Relaxed surfaces of BBe2LiO4 (I-4)

Miller indices refer to the conventional cell with roughly a = 3.8 Å, c = 7.5 Å. A slab's termination, or an adsorbate's site, needn't be the most stable one. Unless it was free, the lattice is the bulk crystal's, which may come from another functional.

A (110) slab (8 B, 16 Be, 8 Li and 32 O atoms), relaxed in r2SCAN:
64
Lattice="5.3772 0 0 0 7.648 0 0 0 24.8144" pbc="T T F"
O 1.599 5.079 7.006
O 4.054 1.032 7.147
Li 3.485 5.151 7.754
Be 1.314 6.295 7.777
Be 4.018 2.372 7.883
Be 1.374 3.961 7.98
B 4.107 0.095 8.115
Li 1.387 1.596 8.079
O 2.691 3.031 8.304
O 5.327 6.935 8.3
O 5.362 3.039 8.397
O 2.733 6.938 8.426
O 3.99 0.695 9.583
O 1.25 4.555 9.584
B 5.369 3.792 9.704
O 1.483 0.792 9.828
Be 2.71 3.748 9.76
O 4.136 4.628 9.781
Be 0.079 7.556 9.823
B 2.691 7.59 9.779
O 0.087 2.912 10.943
Li 4.035 1.832 11.005
Li 1.352 5.633 11.006
Be 4.038 5.663 11.033
O 2.787 6.733 10.965
Be 1.34 1.87 11.064
O 2.593 2.904 11.182
O 5.291 6.72 11.195
O 1.234 0.784 12.311
O 3.926 4.606 12.305
B 2.688 3.754 12.396
Be 5.376 3.757 12.381
B 0.001 7.578 12.419
Be 2.69 7.581 12.433
O 4.14 0.782 12.51
O 1.454 4.608 12.504
O 2.774 2.896 13.62
O 0.096 6.728 13.632
Li 1.337 1.809 13.809
Be 4.028 1.839 13.781
O 5.279 2.909 13.849
Be 1.349 5.694 13.75
Li 4.03 5.656 13.81
O 2.602 6.736 13.872
O 3.93 0.804 15.033
Be 2.61 3.732 14.992
B 5.375 3.766 15.035
O 1.205 4.616 14.987
B 2.697 7.616 15.11
Be 5.355 7.572 15.055
O 1.438 0.731 15.23
O 4.076 4.519 15.231
O 5.333 3.114 16.388
O 2.704 6.863 16.418
O 2.739 3.111 16.514
O 5.375 6.855 16.51
B 3.958 3.919 16.699
Li 1.302 5.42 16.736
Be 1.314 0.137 16.835
Be 4.047 6.196 16.932
Be 1.374 2.471 17.037
Li 4.581 1.327 17.061
O 4.012 4.856 17.668
O 1.089 1.255 17.808

A (103) slab (10 B, 20 Be, 10 Li and 40 O atoms), relaxed in r2SCAN with the first 30 atoms held:
80
Lattice="7.125 0 0 2.0291 7.3288 0 0 0 24.6472" pbc="T T F"
O 5.053 1.563 10.646
O 6.068 5.227 10.646
Be 6.134 0.274 10.736
Be 7.148 3.939 10.736
O 0.519 0.998 10.907
O 1.534 4.663 10.907
Li 2.571 3.233 11.265
Li 3.586 6.898 11.265
O 3.263 0.08 11.537
O 4.277 3.745 11.537
B 5.119 2.528 11.794
B 6.134 6.192 11.794
O 6.546 2.964 11.969
O 7.56 6.628 11.969
Be 0.542 1.823 12.324
Be 1.557 5.487 12.324
O 2.009 2.405 12.763
O 3.024 6.07 12.763
Be 3.09 1.117 12.853
Be 4.105 4.782 12.853
O 4.601 1.841 13.025
O 5.615 5.505 13.025
Li 5.638 0.412 13.382
Li 6.653 4.076 13.382
O 7.344 0.923 13.655
O 8.359 4.587 13.655
B 2.076 3.371 13.912
B 3.09 7.035 13.912
O 2.487 0.142 14.086
O 3.502 3.806 14.086
Li 1.923 0.908 6.814
O 3.309 1.999 7.35
O 4.375 5.819 7.385
O 5.473 1.011 7.695
O 6.469 4.673 7.662
B 5.099 4.76 7.825
B 4.115 1.035 7.89
Be 6.621 0.23 8.328
Be 7.635 3.93 8.303
O 0.972 0.716 8.447
Be 3.025 3.151 8.531
O 1.966 4.409 8.493
Be 4.038 6.724 8.65
O 3.56 0.151 8.848
O 4.534 3.83 8.764
Li 5.62 2.409 9.046
Li 6.648 6.035 9.049
O 7.321 2.875 9.407
O 8.339 6.545 9.431
B 1.065 1.699 9.71
B 2.069 5.327 9.693
O 2.452 2.125 9.84
O 3.471 5.777 9.866
Be 3.58 0.993 10.294
Be 4.593 4.642 10.278
Be 4.644 2.687 14.45
Be 5.643 6.328 14.5
O 6.111 3.253 14.842
O 7.12 6.913 14.865
Be 7.152 2.005 14.986
Be 8.149 5.641 15.022
O 1.534 2.658 15.101
O 2.543 6.322 15.103
O 4.333 1.769 15.721
Li 2.579 1.271 15.773
Li 3.604 4.971 15.803
O 5.371 5.423 15.835
B 5.162 0.555 16.059
B 6.218 4.213 16.126
O 6.642 1.017 16.223
O 7.629 4.659 16.229
Be 1.647 3.625 16.37
Be 2.679 7.259 16.369
Be 4.26 2.955 16.864
O 2.969 3.684 17.022
Be 5.343 6.64 16.996
O 1.957 0.006 17.053
O 5.683 3.477 17.236
O 4.673 0.021 17.257
Li 6.18 1.775 17.882

A (123) slab (16 B, 32 Be, 16 Li and 64 O atoms), relaxed in r2SCAN with the first 44 atoms held:
128
Lattice="8.5021 0 0 1.7004 9.1932 0 0 0 25.3769" pbc="T T F"
O 6.241 2.799 10.628
O 7.091 7.395 10.628
Li 3.401 1.712 10.92
Li 4.251 6.308 10.92
O 4.741 0.514 11.045
O 5.591 5.11 11.045
Be 2.551 4.246 11.274
Be 3.401 8.843 11.274
O 3.961 3.342 11.444
O 4.812 7.939 11.444
Be 0.85 2.184 11.628
Be 1.7 6.78 11.628
B 7.652 0.121 11.981
O 2.061 1.136 11.978
O 1.14 3.742 12.043
B 8.502 4.718 11.981
O 2.911 5.733 11.978
O 1.99 8.339 12.043
Li 6.802 2.655 12.335
Li 7.652 7.252 12.335
O 8.142 1.457 12.46
O 8.992 6.054 12.46
Be 5.101 0.593 12.688
Be 5.951 5.19 12.688
O 7.362 4.286 12.858
O 8.213 8.883 12.858
Be 4.251 3.127 13.042
Be 5.101 7.724 13.042
B 2.551 1.065 13.396
O 5.462 2.08 13.393
B 3.401 5.661 13.396
O 6.312 6.676 13.393
O 3.69 0.089 13.458
O 4.541 4.686 13.458
Li 1.7 3.599 13.749
Li 2.551 8.196 13.749
O 3.041 2.401 13.875
O 3.891 6.998 13.875
Be 8.502 1.537 14.103
Be 9.352 6.133 14.103
O 1.411 0.633 14.273
O 2.261 5.23 14.273
Be 7.652 4.071 14.457
Be 8.502 8.667 14.457
Be 3.353 6.854 7.14
O 3.683 5.349 7.172
O 4.419 8.03 7.334
O 6.829 2.959 7.353
Be 8.222 3.694 7.361
O 8.169 5.245 7.416
O 7.448 0.628 7.538
Li 5.434 4.529 7.478
O 7.788 7.597 7.532
Be 9.178 8.272 7.455
Li 6.353 8.818 7.578
B 6.599 1.676 7.729
O 0.985 3.045 7.806
B 7.42 6.297 7.772
O 1.964 7.467 7.79
O 5.421 1.39 8.501
Be 4.99 7.148 8.549
O 6.262 6.058 8.555
Be 2.519 0.026 8.685
Be 4.183 2.378 8.717
Be 3.424 4.945 8.669
O 2.758 1.783 8.94
B 1.604 2.898 9.023
Li 9.363 5.33 9.051
Li 8.512 0.835 9.157
O 4.621 3.825 9.16
B 2.448 7.45 9.194
O 3.576 6.501 9.304
O 5.517 8.493 9.268
O 2.201 4.153 9.595
O 2.975 8.779 9.628
O 0.481 2.389 10.036
O 9.776 6.994 10.023
Be 5.918 1.207 10.218
Be 7.712 3.311 10.203
Be 6.748 5.819 10.189
Be 8.512 7.915 10.196
O 7.163 0.218 10.523
O 8.016 4.817 10.51
B 5.082 3.805 10.569
B 5.941 8.4 10.609
O 7.106 1.02 14.821
B 5.971 2.056 14.798
O 8.867 3.019 14.817
O 9.714 7.6 14.774
O 7.947 5.647 14.891
B 6.802 6.597 14.851
Li 5.967 9.179 15.148
O 6.44 3.336 15.152
Li 5.198 4.574 15.151
O 7.288 7.948 15.293
Be 3.437 2.453 15.556
Be 4.273 7.071 15.56
O 4.846 1.598 15.705
O 5.65 6.231 15.703
Be 2.578 5.015 15.836
Be 1.665 0.515 15.912
O 3.839 3.92 16.209
B 1.737 7.556 16.158
O 2.022 2.024 16.345
B 0.882 3.099 16.327
O 2.851 6.62 16.307
O 4.566 8.59 16.251
Li 7.581 1.397 16.486
O 1.431 4.389 16.636
O 2.102 8.975 16.636
Li 8.527 5.537 16.798
Be 7.578 8.026 16.94
O 9.136 7.293 17.174
O 8.355 2.747 17.282
Be 5.185 1.432 17.353
B 4.633 4.034 17.393
B 5.383 8.707 17.408
O 6.382 0.326 17.5
Be 5.924 6.016 17.471
Be 7.079 3.629 17.578
Be 9.379 8.778 17.555
O 7.098 5.1 17.719
O 6.197 7.64 17.742
O 5.483 2.995 17.782
O 3.819 0.728 17.998
O 4.542 5.231 18.023
Li 2.752 5.772 18.001
Li 2.367 1.863 18.128
